Relaxed structures: V2Mo

In V2Mo, every V atom was replaced by Ti, Ta or W. Each began in the structure of V2Mo, and the atoms and the lattice relaxed within its symmetry.

V2Mo (Fmmm), relaxed in PBEsol (our DFT code):
{"group": "Fmmm", "cell": {"a": 3.028, "b": 4.361, "c": 12.473}, "sites": [["Mo", "4a", 0, 0, 0], ["V", "8i", 0, 0, 0.3299]]}

V2Mo (Fmmm), relaxed in optB86b-vdW (VASP):
{"group": "Fmmm", "cell": {"a": 3.044, "b": 4.386, "c": 12.532}, "sites": [["Mo", "4a", 0, 0, 0], ["V", "8i", 0, 0, 0.3298]]}

V2Mo (Fmmm), relaxed in SOGGA (VASP):
{"group": "Fmmm", "cell": {"a": 3.024, "b": 4.348, "c": 12.48}, "sites": [["Mo", "4a", 0, 0, 0], ["V", "8i", 0, 0, 0.3299]]}

V2Mo (Fmmm), relaxed in r2SCAN+SOC (our DFT code):
{"group": "Fmmm", "cell": {"a": 3.055, "b": 4.401, "c": 12.521}, "sites": [["Mo", "4a", 0, 0, 0], ["V", "8i", 0, 0, 0.3298]]}

Ti2Mo (Fmmm), relaxed in r2SCAN (our DFT code):
{"group": "Fmmm", "cell": {"a": 3.172, "b": 4.82, "c": 12.907}, "sites": [["Mo", "4a", 0, 0, 0], ["Ti", "8i", 0, 0, 0.3431]]}

Ti2Mo (Fmmm), relaxed in PBEsol (our DFT code):
{"group": "Fmmm", "cell": {"a": 3.133, "b": 4.759, "c": 12.839}, "sites": [["Mo", "4a", 0, 0, 0], ["Ti", "8i", 0, 0, 0.3425]]}

Ti2Mo (Fmmm), relaxed in optB86b-vdW (VASP):
{"group": "Fmmm", "cell": {"a": 3.15, "b": 4.773, "c": 12.903}, "sites": [["Mo", "4a", 0, 0, 0], ["Ti", "8i", 0, 0, 0.3419]]}

Ti2Mo (Fmmm), relaxed in SOGGA (VASP):
{"group": "Fmmm", "cell": {"a": 3.132, "b": 4.72, "c": 12.878}, "sites": [["Mo", "4a", 0, 0, 0], ["Ti", "8i", 0, 0, 0.3421]]}

Ti2Mo (Fmmm), relaxed in r2SCAN+SOC (our DFT code):
{"group": "Fmmm", "cell": {"a": 3.172, "b": 4.818, "c": 12.913}, "sites": [["Mo", "4a", 0, 0, 0], ["Ti", "8i", 0, 0, 0.3431]]}

Ta2Mo (Fmmm), relaxed in optB86b-vdW (VASP):
{"group": "Fmmm", "cell": {"a": 3.223, "b": 4.707, "c": 13.503}, "sites": [["Mo", "4a", 0, 0, 0], ["Ta", "8i", 0, 0, 0.3375]]}

Ta2Mo (Fmmm), relaxed in SOGGA (VASP):
{"group": "Fmmm", "cell": {"a": 3.203, "b": 4.668, "c": 13.425}, "sites": [["Mo", "4a", 0, 0, 0], ["Ta", "8i", 0, 0, 0.3375]]}

Ta2Mo (Fmmm), relaxed in r2SCAN+SOC (our DFT code):
{"group": "Fmmm", "cell": {"a": 3.227, "b": 4.734, "c": 13.469}, "sites": [["Mo", "4a", 0, 0, 0], ["Ta", "8i", 0, 0, 0.3379]]}

W2Mo (Fmmm), relaxed in optB86b-vdW (VASP):
{"group": "Fmmm", "cell": {"a": 3.157, "b": 4.465, "c": 13.393}, "sites": [["Mo", "4a", 0, 0, 0], ["W", "8i", 0, 0, 0.3335]]}

W2Mo (Fmmm), relaxed in SOGGA (VASP):
{"group": "Fmmm", "cell": {"a": 3.142, "b": 4.446, "c": 13.32}, "sites": [["Mo", "4a", 0, 0, 0], ["W", "8i", 0, 0, 0.3337]]}

W2Mo (Fmmm), relaxed in r2SCAN+SOC (our DFT code):
{"group": "Fmmm", "cell": {"a": 3.161, "b": 4.476, "c": 13.42}, "sites": [["Mo", "4a", 0, 0, 0], ["W", "8i", 0, 0, 0.3335]]}

Ti2Mo (Fmmm), held on the lattice of V2Mo, relaxed in r2SCAN (our DFT code):
{"group": "Fmmm", "cell": {"a": 3.054, "b": 4.401, "c": 12.519}, "sites": [["Mo", "4a", 0, 0, 0], ["Ti", "8i", 0, 0, 0.3375]]}

Ti2Mo (Fmmm), held on the lattice of V2Mo, relaxed in PBEsol (our DFT code):
{"group": "Fmmm", "cell": {"a": 3.028, "b": 4.362, "c": 12.472}, "sites": [["Mo", "4a", 0, 0, 0], ["Ti", "8i", 0, 0, 0.337]]}

Ti2Mo (Fmmm), held on the lattice of V2Mo, relaxed in optB86b-vdW (VASP):
{"group": "Fmmm", "cell": {"a": 3.044, "b": 4.386, "c": 12.532}, "sites": [["Mo", "4a", 0, 0, 0], ["Ti", "8i", 0, 0, 0.3366]]}

Ti2Mo (Fmmm), held on the lattice of V2Mo, relaxed in SOGGA (VASP):
{"group": "Fmmm", "cell": {"a": 3.024, "b": 4.348, "c": 12.48}, "sites": [["Mo", "4a", 0, 0, 0], ["Ti", "8i", 0, 0, 0.3367]]}

Ti2Mo (Fmmm), held on the lattice of V2Mo, relaxed in r2SCAN+SOC (our DFT code):
{"group": "Fmmm", "cell": {"a": 3.054, "b": 4.401, "c": 12.522}, "sites": [["Mo", "4a", 0, 0, 0], ["Ti", "8i", 0, 0, 0.3375]]}
